Relaxed structures: amorphous As29In12Se59

A learned potential made each cell by melting and quenching, and DFT then relaxed it at 0 K.

A cell of the glass, with its volume free (As28In12Se58), relaxed in r2SCAN+rVV10:
98
Lattice="14.1918 0 0 0 14.1918 0 0 0 14.1918" pbc="T T T"
Se 11.301 12.441 0.006
As 3.066 11.747 0.056
As 8.798 7.695 0.598
Se 9.769 2.38 0.913
As 12.742 7.019 0.943
Se 6.508 7.615 1.024
As 5.971 0.609 1.235
Se 7.945 13.258 1.208
Se 13.743 0.756 1.352
In 1.16 9.19 1.368
Se 3.681 9.842 1.357
As 11.912 3.511 1.541
As 7.882 3.939 1.542
Se 11.745 9.181 1.539
As 2.01 0.444 1.825
Se 11.122 5.678 2.214
Se 14.163 11.323 2.371
Se 0.287 7.074 2.58
Se 4.648 13.73 2.825
Se 6.81 2.243 2.938
In 9.158 0.709 3.109
Se 8.667 10.208 3.143
As 6.797 11.984 3.114
Se 1.199 3.999 3.249
Se 11.369 13.363 3.239
Se 2.226 1.959 3.731
As 1.866 11.852 3.7
Se 5.416 7.436 4.324
As 13.322 3.631 4.57
Se 7.811 13.365 4.829
Se 1.567 9.741 4.899
Se 9.485 7.191 4.993
Se 12.113 9.695 4.954
In 10.048 11.693 4.96
As 12.218 0.45 5.152
In 7.436 9.13 5.296
Se 0.719 13.236 5.342
Se 10.208 2.11 5.352
Se 7.186 4.474 5.413
In 3.991 9.342 5.579
Se 12.994 5.769 5.69
Se 5.729 11.155 5.747
As 5.321 6.029 6.306
Se 14.106 2.535 6.55
In 13.703 11.212 6.484
As 10.836 8.468 6.611
As 8.723 5.643 6.758
Se 11.509 13.072 6.867
Se 4.16 0.677 7.073
Se 9.188 10.141 7.158
As 1.629 7.633 7.286
In 9.216 1.201 7.604
As 13.715 4.719 7.735
Se 6.965 7.122 7.686
Se 1.873 5.333 7.775
Se 3.914 8.118 7.904
As 2.968 12.837 7.985
Se 7.807 13.195 8.065
As 2.571 1.957 8.457
Se 7.36 2.793 8.695
Se 1.187 0.074 8.891
Se 0.24 10.779 8.948
Se 12.948 7.339 9.119
In 5.891 0.411 9.307
As 0.817 8.488 9.472
Se 10.934 0.831 9.602
Se 10.757 4.363 9.739
Se 4.232 12.662 9.989
Se 4.467 4.301 10.226
In 9.091 13.132 10.375
Se 3.855 2.052 10.612
Se 6.999 10.746 10.558
Se 10.695 11.125 10.565
Se 0.779 4.005 10.981
As 9.025 9.438 10.96
As 7.918 2.772 11.057
In 12.66 5.532 11.101
As 2.586 5.656 11.144
As 10.396 2.549 11.206
Se 7.379 6.636 11.401
Se 3.794 9.191 11.453
Se 7.387 0.498 11.731
Se 13.427 0.26 11.953
As 2.072 10.754 12.134
Se 11.048 7.312 12.275
As 5.794 9.953 12.553
As 9.144 6.018 12.939
Se 0.394 9.289 13.035
In 0.474 2.169 13.216
Se 5.173 12.194 13.24
In 5.646 6.039 13.294
Se 8.95 9.864 13.448
Se 3.064 5.66 13.466
As 11.493 10.098 13.519
Se 12.96 4.141 13.68
Se 6.441 3.584 13.931
As 13.65 13.084 13.918
Se 2.855 1.743 14.183

A cell of the glass, with its volume free (As30In12Se60), relaxed in r2SCAN+rVV10:
102
Lattice="14.2441 0 0 0 14.2441 0 0 0 14.2441" pbc="T T T"
Se 0.321 6.972 0.095
Se 13.122 14.074 0.104
Se 3.91 4.971 0.159
Se 11.276 8.652 0.177
As 3.833 2.56 0.493
Se 3.628 13.777 0.539
Se 0.471 10.907 0.646
As 8.574 6.224 0.895
As 4.465 11.563 0.912
Se 7.439 4.067 0.95
Se 6.877 11.877 1.032
Se 1.526 2.482 1.194
Se 11.721 3.129 1.345
In 1.144 13.479 1.297
As 12.576 7.044 1.464
In 1.504 5.115 1.561
Se 6.781 7.603 1.77
In 1.924 8.828 1.762
Se 9.05 0.614 1.943
As 6.712 14.14 2.019
As 12.856 10.709 2.17
In 5.333 5.346 2.451
Se 4.819 2.565 2.909
In 9.045 3.193 2.937
Se 9.861 5.865 2.927
Se 3.706 10.537 2.867
Se 13.567 8.617 3.193
As 12.9 2.444 3.317
Se 2.922 6.671 3.289
Se 9.71 9.823 3.365
Se 13.767 4.833 3.553
Se 11.527 13.437 3.571
Se 1.025 13.424 3.858
In 8.167 7.561 4.247
As 13.367 12.061 4.267
As 2.934 1.867 4.429
Se 6.874 13.686 4.375
In 7.932 11.343 4.641
Se 11.012 2.728 4.729
Se 7.224 3.214 5.003
Se 6.412 5.449 4.989
Se 6.23 9.338 4.991
In 1.482 5.395 5.221
As 10.805 9.679 5.581
As 4.27 12.496 5.57
Se 3.107 3.611 6.044
In 10.76 14.123 5.981
Se 3.83 0.567 6.252
Se 2.331 11.067 6.286
Se 9.6 7.823 6.469
Se 0.89 7.362 6.74
Se 9.63 11.574 6.687
As 12.793 6.811 6.817
As 8.797 3.112 7.059
Se 12.757 4.391 7.194
As 0.049 13.073 7.185
Se 8.631 0.787 7.273
Se 5.678 12.329 7.515
Se 12.7 0.571 7.586
In 6.104 9.747 7.563
Se 13.187 10.969 7.977
Se 3.897 8.412 8.101
Se 6.815 3.836 8.233
As 2.782 10.715 8.584
Se 1.623 13.522 8.971
Se 3.825 4.351 9.051
As 0.525 9.601 9.079
Se 12.431 7.229 9.224
Se 7.795 9.542 9.518
Se 5.803 0.77 9.632
As 12.585 4.834 9.572
Se 10.238 4.221 9.727
As 1.713 5.131 9.762
As 8.291 7.205 9.761
As 6.88 2.769 10.416
Se 14.053 2.142 10.464
In 4.441 7.887 10.619
Se 12.501 13.331 10.629
Se 10.933 10.311 10.897
Se 8.621 13.074 10.878
As 0.471 14.114 11.031
As 4.815 4.033 11.216
Se 6.469 6.335 11.159
Se 2.182 6.85 11.382
Se 0.405 10.257 11.448
Se 5.186 10.247 11.53
As 6.283 13.595 11.512
As 1.307 3.595 11.736
Se 3.223 2.161 11.805
Se 9.221 7.328 12.022
As 10.019 4.26 12.134
As 11.611 7.729 12.159
As 8.982 11.057 12.217
As 12.676 11.478 12.156
Se 10.989 1.858 12.275
Se 12.108 5.261 12.755
Se 6.757 1.086 13.116
As 3.403 10.426 13.09
In 9.228 0.284 13.505
As 13.016 2.103 13.725
Se 3.543 8.29 13.963
Se 10.082 12.109 14.076

A cell of the glass, with its volume free (As30In12Se60), relaxed in r2SCAN+rVV10:
102
Lattice="14.2988 0 0 0 14.2988 0 0 0 14.2988" pbc="T T T"
Se 7.851 7.23 0.063
In 12.026 3.375 0.166
Se 0.809 0.531 0.339
Se 10.491 9.346 0.652
Se 5.688 12.122 0.911
As 0.249 12.549 1.117
Se 13.795 7.347 1.387
Se 4.302 8.16 1.69
In 3.638 10.665 1.684
In 5.87 1.724 1.766
Se 10.643 4.899 1.76
As 7.301 10.633 1.957
As 0.02 5.096 2.117
Se 12.571 1.362 2.342
Se 6.242 4.255 2.288
Se 2.424 5.173 2.499
Se 8.732 12.503 2.808
As 2.478 7.504 3.043
As 2.811 13.74 3.057
In 10.646 2.908 3.38
In 12.175 8.09 3.44
As 0.205 2.184 3.559
Se 13.53 10.37 3.619
Se 8.36 1.661 3.701
Se 4.924 0.562 3.976
Se 9.738 8.858 4.019
Se 2.881 11.623 4.041
As 12.064 12.085 4.009
Se 6.277 10.252 4.085
As 7.083 3.624 4.434
In 6.586 12.802 4.512
Se 1.105 0.162 4.567
Se 8.71 5.422 4.636
As 9.817 11.094 4.688
Se 13.43 6.454 5.096
Se 3.398 7.402 5.293
As 5.114 5.729 5.517
Se 10.394 0.096 5.633
Se 11.573 3.762 5.634
As 13.365 2.262 5.81
As 1.218 9.302 6.24
As 12.031 12.923 6.534
Se 6.48 7.335 6.682
As 8.361 5.771 7.017
Se 13.754 7.813 6.972
Se 10.323 7.154 7.092
Se 6.744 12.881 7.123
Se 0.54 3.522 7.161
Se 4.061 4.33 7.204
Se 0.474 11.378 7.163
Se 7.568 2.269 7.811
In 8.985 14.019 7.797
Se 3.179 14.15 7.753
Se 13.404 0.189 7.894
Se 4.396 10.446 7.896
As 2.781 8.62 8.085
Se 10.877 11.674 8.112
Se 8.114 9.963 8.218
In 5.512 0.757 8.493
As 9.924 8.537 9.023
As 2.976 12.145 8.97
Se 10.891 3.942 9.08
As 13.878 10.402 9.227
In 13.461 3.094 9.346
As 5.264 4.707 9.259
As 6.505 8.686 9.459
Se 1.552 9.201 10.043
In 8.924 2.457 10.085
As 12.686 13.718 10.133
Se 4.175 2.739 10.152
Se 8.319 7.164 10.219
Se 9.611 0.028 10.289
Se 13.874 5.641 10.254
Se 3.805 6.364 10.295
As 11.478 5.937 10.404
Se 0.211 12.222 10.659
Se 6.239 13.804 10.788
Se 13.701 1.345 11.232
As 4.203 12.55 11.168
As 6.346 10.324 11.389
Se 2.635 0.048 11.531
Se 12.752 8.988 11.991
Se 7.64 3.616 12.06
In 5.666 1.775 12.21
As 2.947 5.357 12.336
Se 8.468 10.587 12.386
As 6.216 6.966 12.603
Se 11.127 5.525 12.729
Se 4.949 9.048 12.821
In 13.713 6.588 12.908
As 9.473 8.403 12.969
Se 1.94 7.335 13.099
Se 10.653 1.514 13.311
Se 4.887 5.414 13.826
As 2.966 14.136 13.91
Se 12.569 12.28 14.048
As 8.727 2.603 14.138
Se 7.386 0.582 14.235
Se 3.892 2.142 14.202
Se 0.21 4.085 14.198
As 12.756 9.859 14.203
Se 1.782 11.194 14.153

A cell of the glass, with its volume free (As28In12Se58), relaxed in r2SCAN+rVV10:
98
Lattice="14.0377 0 0 0 14.0377 0 0 0 14.0377" pbc="T T T"
As 11.134 1.13 0.854
Se 4.545 1.95 0.907
Se 7.472 10.135 1.242
Se 4.591 12.078 1.171
As 13.476 10.121 1.273
Se 6.893 5.625 1.391
Se 12.595 7.895 1.853
In 9.839 9.218 1.903
Se 11.455 11.354 1.921
Se 8.206 0.209 2.389
Se 1.854 6.838 2.567
Se 1.559 3.013 2.989
As 3.98 3.065 3
Se 0.958 13.37 2.97
In 5.709 13.641 2.952
Se 12.178 1.267 3.064
As 7.193 3.982 3.136
Se 9.613 4.135 3.177
As 4.18 6.668 3.403
In 6.683 9.552 3.625
As 2.092 11.265 3.557
As 8.798 12.257 3.636
In 12.594 12.585 4.143
As 1.243 5.176 4.16
Se 4.302 8.871 4.306
Se 0.098 10.102 4.319
Se 9.126 8.74 4.421
Se 4.266 1.177 4.501
In 10.006 1.808 4.628
Se 6.735 5.474 4.946
Se 6.718 11.947 4.882
In 9.284 6.136 5.048
Se 11.969 6.419 5.073
Se 3.338 5.381 5.321
In 1.677 0.257 5.428
Se 10.229 13.053 5.383
Se 7.551 1.61 5.602
Se 3.016 11.95 5.743
As 12.8 4.259 6.079
Se 1.613 2.647 6.632
Se 13.521 13.264 6.618
Se 10.982 2.975 6.835
In 0.677 10.862 6.869
Se 11.865 9.886 6.973
As 7.763 3.207 7.321
Se 5.96 7.738 7.269
In 11.751 7.337 7.623
Se 1.612 8.495 7.574
Se 5.405 3.753 7.741
Se 9.281 6.353 7.832
As 8.098 8.508 8.067
Se 13.431 5.339 8.206
Se 5.361 12.536 8.744
As 9.802 0.229 8.776
As 4.59 0.765 8.751
As 5.913 5.846 8.832
As 1.319 2.078 8.936
Se 8.807 12.022 8.98
Se 2.319 13.959 9.005
As 11.931 10.783 9.207
Se 7.96 1.72 9.297
Se 3.603 6.104 9.468
Se 13.155 1.49 9.675
Se 0.283 11.106 9.667
As 1.238 8.853 9.898
Se 11.558 8.642 10.244
In 12.563 3.911 10.436
Se 7.42 8.488 10.364
Se 3.371 9.84 10.39
As 7.082 12.9 10.396
Se 10.552 0.736 11.043
Se 4.876 1.437 11.103
Se 10.247 4.825 11.087
As 2.259 3.262 11.324
Se 6.132 4.598 11.585
Se 0.634 4.986 11.616
As 3.95 5.33 11.714
In 9.432 9.492 11.697
As 11.639 12.752 11.891
Se 6.451 11.131 11.986
As 4.028 13.428 11.983
Se 1.169 1.696 12.743
As 3.235 10.328 12.749
Se 9.59 11.884 12.757
Se 12.895 9.734 12.969
Se 1.306 11.862 13.124
Se 8.481 2.179 13.396
As 9.829 4.173 13.428
Se 5.754 8.286 13.383
As 12.211 7.487 13.506
As 5.98 13.047 13.471
Se 2.057 8.401 13.609
Se 9.786 7.682 13.705
Se 12.797 13.751 13.778
As 2.499 13.938 13.84
Se 11.985 3.167 13.91
In 6.379 3.572 13.99
As 4.013 7.034 14.012

A cell of the glass, with its volume free (As30In12Se60), relaxed in r2SCAN+rVV10:
102
Lattice="14.1564 0 0 0 14.1564 0 0 0 14.1564" pbc="T T T"
Se 12.149 9.091 0.585
As 3.635 3.99 0.736
In 0.869 11.003 0.688
As 1.209 3.699 0.829
Se 6.514 9.741 0.781
Se 12.217 3.312 0.946
As 9.797 9.213 1.01
Se 3.465 11.48 1.403
As 8.5 13.141 1.383
Se 9.893 0.933 1.501
Se 6.591 0.457 1.852
Se 6.904 5.852 1.896
Se 13.526 12.717 2.012
Se 3.49 0.681 2.255
As 10.401 5.808 2.576
Se 5.009 6.992 2.598
As 8.075 2.218 2.69
Se 1.205 9.133 2.863
In 12.732 8.435 3.04
Se 1.109 3.252 3.2
Se 12.737 5.837 3.209
Se 9.76 8.094 3.193
Se 9.545 11.971 3.278
In 3.588 4.768 3.375
As 1.454 0.821 3.575
Se 12.497 1.384 4.223
As 7.19 10.147 4.226
As 4.781 0.983 4.29
Se 5.52 3.26 4.348
Se 9.435 4.689 4.427
As 0.807 10.938 4.407
In 10.411 14.094 4.59
Se 6.629 12.431 4.815
Se 12.619 10.426 4.854
Se 8.36 1.474 4.951
Se 4.886 9.45 4.953
Se 2.224 6.168 5.062
In 11.507 3.428 5.413
Se 2.675 1.008 5.631
Se 6.348 6.379 5.872
As 4.621 11.617 6.017
Se 8.47 9.657 6.219
Se 1.733 9.831 6.41
As 0.766 3.544 6.678
Se 12.91 4.911 7.015
As 7.375 4.594 7.081
In 3.672 5.713 7.142
Se 10.517 13.044 7.099
In 13.278 9.47 7.34
In 8.003 12.151 7.377
In 6.273 8.519 7.494
Se 6.88 0.551 7.665
Se 14.057 1.487 7.75
Se 10.985 8.353 7.778
Se 10.431 2.666 7.96
As 1.7 11.886 8.027
Se 5.581 11.152 8.185
Se 5.493 4.114 8.499
Se 1.891 4.32 8.599
Se 3.899 7.867 8.617
Se 13.489 11.818 8.595
Se 8.878 5.627 8.661
As 9.93 0.491 8.94
Se 3.766 0.942 9.235
As 12.623 2.712 9.154
Se 0.097 7.886 9.334
Se 7.713 7.439 9.613
As 5.94 0.052 9.754
As 11.899 7.525 9.799
Se 2.543 10.951 9.971
Se 8.486 11.293 9.975
In 5.373 6.284 10.212
Se 11.925 0.595 10.259
As 10.706 11.634 10.637
In 0.071 10.251 10.83
As 6.323 2.216 11.14
Se 11.629 9.419 11.421
As 2.998 0.468 11.457
Se 3.411 5.11 11.476
Se 5.541 9.066 11.551
Se 1.417 2.259 11.656
Se 10.765 4.453 11.836
Se 8.455 1.607 12.059
Se 14 5.64 12.36
Se 6.912 4.816 12.466
Se 0.259 12.378 12.489
As 7.31 10.23 12.628
Se 4.865 1.398 12.851
Se 10.076 12.316 12.883
Se 6.262 12.477 12.895
Se 1.402 8.992 13.004
As 8.922 3.68 13.237
As 3.98 11.865 13.181
Se 12.711 1.723 13.444
As 3.509 6.126 13.606
Se 9.24 7.436 13.567
As 12.002 5.385 13.689
As 0.974 1.463 13.877
As 6.889 6.965 13.907
In 12.327 13.048 13.924
As 4.258 9.556 14.008
As 1.097 6.827 14.077
